Relaxed point defects in UGe3 (Pm-3m)

Each is one defect in a periodic cell, named by the atoms that it adds and removes. Nearby atoms may have rearranged, and its site needn't be the most stable one. Unless it was free, the lattice is the bulk crystal's, which may come from another functional.

One U vacancy (Ge36U11, net moment 1.9 μB), relaxed in r2SCAN:
47
Lattice="-8.479 -4.2395 0 4.2395 -4.2395 -8.444 4.2395 -4.2395 8.444" pbc="T T T"
Ge -2.233 -8.479 -6.44
Ge 2.233 -4.239 -6.44
Ge 0 -6.359 -6.333
U 4.24 -4.24 -4.267
U -0.006 -8.484 -4.216
Ge -2.125 -6.362 -4.199
Ge 2.125 -6.356 -4.199
U 0.006 -4.234 -4.216
Ge 2.12 -2.12 -4.222
Ge -2.127 -8.479 -2.118
Ge 2.122 -8.475 -2.108
Ge -4.222 -6.363 -2.123
Ge 0 -6.359 -2.104
Ge 4.222 -6.355 -2.123
Ge -2.122 -4.244 -2.108
Ge 2.127 -4.24 -2.118
Ge -0.009 -10.719 -1.995
Ge 0.009 -1.999 -1.995
Ge -2.016 -10.701 0
Ge 2.016 -10.702 0
U -0.001 -8.511 0
U 4.275 -8.476 0
Ge -2.117 -6.354 0
Ge 2.117 -6.364 0
U -4.275 -4.242 0
U 0.001 -4.207 0
U 4.24 -4.24 0
Ge -2.016 -2.017 0
Ge 2.016 -2.018 0
Ge -0.009 -10.719 1.995
Ge 0.009 -1.999 1.995
Ge -2.127 -8.479 2.118
Ge 2.122 -8.475 2.108
Ge -4.222 -6.363 2.123
Ge 0 -6.359 2.104
Ge 4.222 -6.355 2.123
Ge -2.122 -4.244 2.108
Ge 2.127 -4.24 2.118
U -0.006 -8.484 4.216
Ge -2.125 -6.362 4.199
Ge 2.125 -6.356 4.199
U 0.006 -4.234 4.216
Ge 2.12 -2.12 4.222
U 4.24 -4.24 4.267
Ge 0 -6.359 6.333
Ge -2.233 -8.479 6.44
Ge 2.233 -4.239 6.44

One Ge vacancy (Ge35U12, net moment 0.8 μB), relaxed in r2SCAN:
47
Lattice="-8.479 -4.2395 0 4.2395 -4.2395 -8.444 4.2395 -4.2395 8.444" pbc="T T T"
Ge -2.122 -8.386 -6.375
Ge -0.093 -6.357 -6.373
Ge 2.12 -4.24 -6.315
Ge -2.115 -10.594 -4.204
U 0 -8.479 -4.222
Ge -2.12 -6.359 -4.224
Ge 2.115 -6.364 -4.24
U 0.001 -4.24 -4.217
U 4.238 -4.239 -4.217
Ge 0.093 -10.601 -2.071
Ge 2.122 -8.572 -2.069
Ge -2.122 -8.501 -2.116
Ge -4.263 -6.354 -2.118
Ge 0.024 -6.364 -2.118
Ge 4.218 -6.367 -2.117
Ge -2.117 -4.218 -2.116
Ge 2.12 -4.24 -2.106
Ge 0.021 -2.112 -2.117
U -0.026 -8.459 0
U 4.262 -8.46 0
Ge -2.12 -6.359 0
Ge 6.348 -6.356 0
Ge 2.121 -6.349 0
U -4.214 -4.259 0
U 0.003 -4.242 0
U 4.237 -4.237 0
Ge -2.108 -2.123 0
Ge 2.118 -2.13 0
U -0.022 -0.019 0
Ge 0.093 -10.601 2.071
Ge 2.122 -8.572 2.069
Ge -2.122 -8.501 2.116
Ge -4.263 -6.354 2.118
Ge 0.024 -6.364 2.118
Ge 4.218 -6.367 2.117
Ge -2.117 -4.218 2.116
Ge 2.12 -4.24 2.106
Ge 0.021 -2.112 2.117
Ge -2.115 -10.594 4.204
U 0 -8.479 4.222
Ge -2.12 -6.359 4.224
Ge 2.115 -6.364 4.24
U 0.001 -4.24 4.217
U 4.238 -4.239 4.217
Ge 2.12 -4.24 6.315
Ge -2.122 -8.386 6.375
Ge -0.093 -6.357 6.373
